Relaxed structures: Pm-3m ZrIr3(100) on P63/mmc PtSb(10-10)

6 cells of ZrIr3(100) on 4 of PtSb(10-10), with [011] along [0001]; the film is strained by −0.5% and −1.0% in the plane and +0.7% along its normal. The learned potential PET-MAD placed the film on the substrate, for up to three pairs of terminations. DFT then relaxed up to 6 Å on each side of the interface, with the rest of the substrate held and the rest of the film rigid, and the same atoms of each slab alone.

The interface (54 Ir, 32 Pt, 32 Sb and 18 Zr atoms), relaxed in r2SCAN+rVV10:
136
Lattice="0 5.5203 0 -16.6398 0 0 0 0 38.4" pbc="T T F"
Sb -12.48 1.378 6.948
Sb -8.32 1.378 6.948
Sb -4.16 1.378 6.948
Sb 0 1.378 6.948
Pt -14.566 0.005 8.163
Pt -10.406 0.005 8.163
Pt -6.246 0.005 8.163
Pt -2.086 0.005 8.163
Pt -14.562 2.747 8.161
Pt -10.402 2.747 8.161
Pt -6.242 2.747 8.161
Pt -2.082 2.747 8.161
Sb -12.481 4.137 9.205
Sb -8.321 4.137 9.205
Sb -4.161 4.137 9.205
Sb -0.002 4.137 9.205
Sb -14.56 1.378 10.488
Sb -10.4 1.378 10.488
Sb -6.24 1.378 10.488
Sb -2.08 1.378 10.488
Pt -12.481 5.516 11.649
Pt -8.321 5.516 11.649
Pt -4.161 5.516 11.649
Pt -0.001 5.516 11.649
Pt -12.48 2.765 11.652
Pt -8.32 2.765 11.652
Pt -4.16 2.765 11.652
Pt 0 2.765 11.652
Sb -14.56 4.14 12.838
Sb -10.4 4.14 12.838
Sb -6.24 4.14 12.838
Sb -2.08 4.14 12.838
Sb -12.48 1.38 14.038
Sb -8.32 1.38 14.038
Sb -4.16 1.38 14.038
Sb 0 1.38 14.038
Pt -14.517 2.763 15.23
Pt -10.444 2.763 15.231
Pt -6.188 2.763 15.239
Pt -2.133 2.764 15.239
Pt -14.517 5.518 15.228
Pt -10.443 5.518 15.228
Pt -6.187 5.516 15.236
Pt -2.132 5.517 15.235
Sb -8.321 4.14 16.271
Sb 0.001 4.14 16.271
Sb -12.48 4.139 16.578
Sb -4.161 4.138 16.61
Sb -14.441 1.379 17.626
Sb -10.523 1.379 17.626
Sb -6.125 1.378 17.628
Sb -2.198 1.378 17.628
Pt -8.319 0.038 18.526
Pt -0.005 0.038 18.526
Pt -8.319 2.72 18.525
Pt -0.005 2.72 18.525
Pt -12.483 0.01 19.031
Pt -4.161 0.025 19.045
Pt -12.482 2.746 19.031
Pt -4.163 2.721 19.05
Sb -14.824 4.138 19.859
Sb -10.141 4.138 19.86
Sb -6.545 4.138 19.875
Sb -1.78 4.138 19.875
Ir -8.32 0.041 21.518
Ir -0.006 0.041 21.518
Ir -8.32 2.714 21.518
Ir -0.006 2.715 21.518
Ir -13.789 0.085 21.665
Ir -11.177 0.085 21.665
Ir -5.462 0.061 21.674
Ir -2.864 0.06 21.674
Ir -13.789 2.67 21.665
Ir -11.177 2.671 21.665
Ir -5.462 2.695 21.674
Ir -2.864 2.695 21.674
Zr -15.274 4.138 23.505
Zr -9.693 4.138 23.505
Ir -6.949 4.138 23.491
Ir -1.377 4.138 23.491
Ir -15.256 1.378 23.553
Ir -9.709 1.378 23.553
Zr -6.952 1.378 23.57
Zr -1.374 1.378 23.57
Ir -12.483 4.138 23.584
Zr -4.163 4.138 23.616
Zr -12.483 1.378 23.745
Ir -4.163 1.378 23.68
Ir -13.886 2.77 25.571
Ir -11.079 2.77 25.571
Ir -8.322 2.763 25.552
Ir -5.57 2.764 25.573
Ir -2.756 2.764 25.573
Ir -0.004 2.763 25.552
Ir -13.886 5.506 25.571
Ir -11.08 5.506 25.571
Ir -8.322 5.513 25.552
Ir -5.57 5.513 25.573
Ir -2.756 5.512 25.573
Ir -0.004 5.513 25.552
Zr -12.485 1.379 27.521
Zr -6.938 1.379 27.521
Zr -1.391 1.379 27.521
Zr -15.258 4.139 27.521
Zr -9.711 4.139 27.521
Zr -4.165 4.139 27.521
Ir -15.256 1.377 27.562
Ir -9.709 1.377 27.562
Ir -4.162 1.377 27.562
Ir -12.482 4.138 27.562
Ir -6.936 4.138 27.562
Ir -1.389 4.138 27.562
Ir -13.866 2.757 29.544
Ir -11.094 2.756 29.543
Ir -8.319 2.757 29.544
Ir -5.547 2.756 29.543
Ir -2.772 2.757 29.544
Ir -0.001 2.756 29.543
Ir -13.867 5.516 29.543
Ir -11.092 5.517 29.544
Ir -8.32 5.516 29.543
Ir -5.546 5.517 29.544
Ir -2.774 5.516 29.543
Ir 0.001 5.517 29.544
Ir -15.252 1.376 31.452
Zr -12.48 1.378 31.508
Ir -9.706 1.376 31.452
Zr -6.934 1.378 31.508
Ir -4.159 1.376 31.452
Zr -1.387 1.378 31.508
Zr -15.254 4.138 31.508
Ir -12.479 4.136 31.452
Zr -9.707 4.138 31.508
Ir -6.933 4.136 31.452
Zr -4.16 4.138 31.508
Ir -1.386 4.136 31.452

The strained slab of Pm-3m ZrIr3(100) alone (54 Ir and 18 Zr atoms), relaxed in r2SCAN+rVV10:
72
Lattice="0 5.5203 0 -16.6398 0 0 0 0 23.04" pbc="T T F"
Ir -13.874 0.001 6.582
Ir -11.099 0.001 6.582
Ir -8.327 0 6.582
Ir -5.554 0.001 6.582
Ir -2.78 0 6.582
Ir -0.007 0.001 6.582
Ir -13.873 2.761 6.582
Ir -11.101 2.761 6.582
Ir -8.327 2.761 6.582
Ir -5.553 2.761 6.582
Ir -2.78 2.761 6.582
Ir -0.007 2.761 6.582
Ir -15.26 1.381 8.5
Zr -12.487 1.381 8.485
Ir -9.713 1.381 8.5
Zr -6.94 1.381 8.485
Ir -4.167 1.381 8.5
Zr -1.394 1.381 8.485
Zr -15.26 4.141 8.485
Ir -12.487 4.141 8.5
Zr -9.713 4.141 8.485
Ir -6.94 4.141 8.5
Zr -4.167 4.141 8.485
Ir -1.393 4.141 8.5
Ir -13.873 0.001 10.479
Ir -11.1 0.001 10.479
Ir -8.327 0.001 10.479
Ir -5.554 0.001 10.479
Ir -2.78 0.001 10.479
Ir -0.007 0.001 10.479
Ir -13.873 2.761 10.479
Ir -11.1 2.761 10.479
Ir -8.327 2.761 10.479
Ir -5.553 2.761 10.479
Ir -2.78 2.761 10.479
Ir -0.007 2.761 10.479
Zr -12.488 1.382 12.439
Zr -6.942 1.382 12.439
Zr -1.395 1.382 12.439
Zr -15.262 4.142 12.439
Zr -9.715 4.142 12.439
Zr -4.168 4.142 12.439
Ir -15.259 1.38 12.48
Ir -9.713 1.38 12.48
Ir -4.166 1.38 12.48
Ir -12.486 4.141 12.48
Ir -6.94 4.141 12.48
Ir -1.393 4.141 12.48
Ir -11.096 0 14.462
Ir -5.55 0 14.462
Ir -0.003 0 14.462
Ir -13.87 2.76 14.462
Ir -11.098 2.759 14.462
Ir -8.323 2.76 14.462
Ir -5.551 2.759 14.462
Ir -2.776 2.76 14.462
Ir -0.004 2.759 14.462
Ir -13.871 5.519 14.462
Ir -8.324 5.519 14.462
Ir -2.778 5.519 14.462
Ir -15.256 1.379 16.37
Zr -12.484 1.381 16.426
Ir -9.71 1.379 16.37
Zr -6.938 1.381 16.426
Ir -4.163 1.379 16.37
Zr -1.391 1.381 16.426
Zr -15.258 4.141 16.426
Ir -12.483 4.139 16.37
Zr -9.711 4.141 16.426
Ir -6.936 4.139 16.37
Zr -4.164 4.141 16.426
Ir -1.39 4.139 16.37

The interface (54 Ir, 32 Pt, 32 Sb and 18 Zr atoms), relaxed in r2SCAN+rVV10:
136
Lattice="0 5.5203 0 -16.6398 0 0 0 0 38.4" pbc="T T F"
Sb -12.48 1.378 6.841
Sb -8.32 1.378 6.841
Sb -4.16 1.378 6.841
Sb 0 1.378 6.841
Pt -14.566 0.005 8.056
Pt -10.406 0.005 8.056
Pt -6.246 0.005 8.056
Pt -2.086 0.005 8.056
Pt -14.562 2.747 8.054
Pt -10.402 2.747 8.054
Pt -6.242 2.747 8.054
Pt -2.082 2.747 8.054
Sb -12.481 4.137 9.097
Sb -8.321 4.137 9.097
Sb -4.161 4.137 9.097
Sb -0.002 4.137 9.097
Sb -14.56 1.378 10.381
Sb -10.4 1.378 10.381
Sb -6.24 1.378 10.381
Sb -2.08 1.378 10.381
Pt -12.48 2.765 11.545
Pt -8.32 2.765 11.545
Pt -4.16 2.765 11.545
Pt 0 2.765 11.545
Pt -12.481 5.516 11.541
Pt -8.321 5.516 11.541
Pt -4.161 5.516 11.541
Pt -0.001 5.516 11.541
Sb -14.56 4.14 12.73
Sb -10.4 4.14 12.73
Sb -6.24 4.14 12.73
Sb -2.08 4.14 12.73
Sb -12.48 1.38 13.931
Sb -8.32 1.38 13.931
Sb -4.16 1.38 13.931
Sb 0 1.38 13.931
Pt -10.395 0.005 15.123
Pt -14.51 2.772 15.107
Pt -10.403 2.768 15.133
Pt -6.288 2.764 15.13
Pt -2.074 2.756 15.137
Pt -14.61 5.511 15.121
Pt -6.187 5.504 15.097
Pt -2.083 5.512 15.127
Sb -8.322 4.104 16.325
Sb -0.004 4.183 16.346
Sb -12.478 4.09 16.351
Sb -4.158 4.189 16.363
Sb -6.228 1.336 17.413
Sb -14.551 1.398 17.413
Sb -2.089 1.223 17.547
Sb -10.409 1.523 17.545
Pt -12.612 0.105 18.547
Pt -8.209 0.098 18.533
Pt -16.526 2.638 18.542
Pt -4.298 2.634 18.555
Pt -12.173 2.74 19.23
Pt -3.869 5.51 19.203
Pt -0.367 0.024 19.273
Pt -8.712 2.689 19.317
Sb -2.09 3.532 19.674
Sb -14.581 4.143 19.713
Sb -6.284 4.102 19.713
Sb -10.407 4.731 19.675
Zr -13.102 0.143 21.747
Zr -7.734 0.148 21.735
Zr -2.098 0.131 21.725
Zr -16.052 2.599 21.739
Zr -10.419 2.61 21.728
Zr -4.784 2.603 21.75
Ir -13.251 2.825 21.784
Ir -7.583 2.824 21.806
Ir -15.904 5.439 21.794
Ir -4.932 5.437 21.775
Ir -2.099 2.801 22.05
Ir -10.42 5.46 22.053
Ir -14.577 1.372 23.734
Ir -6.256 1.367 23.734
Ir -14.576 4.13 23.75
Ir -3.503 1.341 23.78
Ir -0.692 1.342 23.779
Ir -11.823 1.4 23.783
Ir -9.012 1.398 23.782
Ir -11.84 4.101 23.775
Ir -8.994 4.104 23.775
Ir -6.255 4.136 23.751
Ir -3.52 4.162 23.773
Ir -0.674 4.159 23.772
Ir -13.199 2.748 25.785
Ir -7.635 2.748 25.783
Zr -15.955 2.757 25.767
Zr -10.416 2.76 25.782
Zr -4.88 2.757 25.766
Ir -2.098 2.751 25.771
Ir -15.956 5.514 25.783
Zr -13.2 5.505 25.767
Ir -10.418 5.511 25.772
Zr -7.635 5.505 25.767
Ir -4.877 5.514 25.786
Zr -2.096 5.502 25.782
Ir -14.577 1.371 27.749
Ir -11.804 1.371 27.749
Ir -9.031 1.371 27.749
Ir -6.257 1.371 27.749
Ir -3.484 1.371 27.749
Ir -0.71 1.371 27.749
Ir -14.577 4.131 27.749
Ir -11.804 4.131 27.749
Ir -9.03 4.131 27.749
Ir -6.257 4.131 27.749
Ir -3.484 4.131 27.749
Ir -0.711 4.131 27.749
Zr -15.962 2.752 29.718
Zr -10.416 2.752 29.718
Zr -4.869 2.752 29.718
Zr -13.189 5.513 29.718
Zr -7.643 5.513 29.718
Zr -2.096 5.513 29.718
Ir -13.19 2.751 29.757
Ir -7.644 2.751 29.757
Ir -2.097 2.751 29.757
Ir -15.964 5.511 29.757
Ir -10.417 5.511 29.757
Ir -4.871 5.511 29.757
Ir -14.574 1.367 31.62
Ir -11.802 1.371 31.619
Ir -9.028 1.367 31.62
Ir -6.255 1.371 31.619
Ir -3.481 1.367 31.62
Ir -0.709 1.371 31.619
Ir -14.575 4.131 31.619
Ir -11.801 4.128 31.62
Ir -9.028 4.131 31.619
Ir -6.254 4.128 31.62
Ir -3.482 4.131 31.619
Ir -0.708 4.128 31.62

The strained slab of Pm-3m ZrIr3(100) alone (54 Ir and 18 Zr atoms), relaxed in r2SCAN+rVV10:
72
Lattice="0 5.5203 0 -16.6398 0 0 0 0 23.04" pbc="T T F"
Zr -10.423 2.75 6.628
Zr -15.97 2.75 6.627
Zr -4.876 2.75 6.627
Zr -13.196 5.51 6.627
Zr -7.649 5.511 6.627
Zr -2.103 5.51 6.627
Ir -13.196 2.749 6.678
Ir -7.649 2.749 6.677
Ir -2.103 2.748 6.677
Ir -15.969 5.509 6.677
Ir -10.423 5.509 6.677
Ir -4.876 5.508 6.677
Ir -14.583 1.369 8.581
Ir -11.809 1.369 8.581
Ir -9.036 1.369 8.581
Ir -6.263 1.369 8.581
Ir -3.49 1.369 8.581
Ir -0.716 1.369 8.581
Ir -14.583 4.129 8.581
Ir -11.81 4.129 8.581
Ir -9.036 4.129 8.581
Ir -6.263 4.129 8.581
Ir -3.489 4.129 8.581
Ir -0.716 4.129 8.581
Zr -15.97 2.75 10.581
Ir -13.196 2.749 10.573
Zr -10.423 2.75 10.581
Ir -7.649 2.749 10.573
Zr -4.877 2.75 10.581
Ir -2.103 2.749 10.573
Ir -15.97 5.509 10.573
Zr -13.197 5.51 10.581
Ir -10.423 5.509 10.573
Zr -7.65 5.51 10.581
Ir -4.876 5.509 10.573
Zr -2.103 5.51 10.581
Ir -14.583 1.369 12.554
Ir -11.81 1.369 12.554
Ir -9.037 1.369 12.554
Ir -6.263 1.369 12.554
Ir -3.49 1.369 12.554
Ir -0.717 1.369 12.554
Ir -14.583 4.129 12.554
Ir -11.81 4.13 12.554
Ir -9.037 4.129 12.554
Ir -6.264 4.13 12.554
Ir -3.49 4.129 12.554
Ir -0.717 4.13 12.554
Zr -15.969 2.751 14.523
Zr -10.422 2.751 14.523
Zr -4.875 2.751 14.523
Zr -13.195 5.511 14.523
Zr -7.649 5.511 14.523
Zr -2.102 5.511 14.523
Ir -13.197 2.75 14.562
Ir -7.65 2.75 14.562
Ir -2.104 2.75 14.562
Ir -15.97 5.51 14.562
Ir -10.424 5.51 14.562
Ir -4.877 5.51 14.562
Ir -14.581 1.366 16.425
Ir -11.808 1.369 16.424
Ir -9.034 1.366 16.425
Ir -6.261 1.369 16.424
Ir -3.487 1.366 16.425
Ir -0.715 1.369 16.424
Ir -14.581 4.13 16.424
Ir -11.807 4.126 16.425
Ir -9.035 4.13 16.424
Ir -6.261 4.126 16.425
Ir -3.488 4.13 16.424
Ir -0.714 4.126 16.425
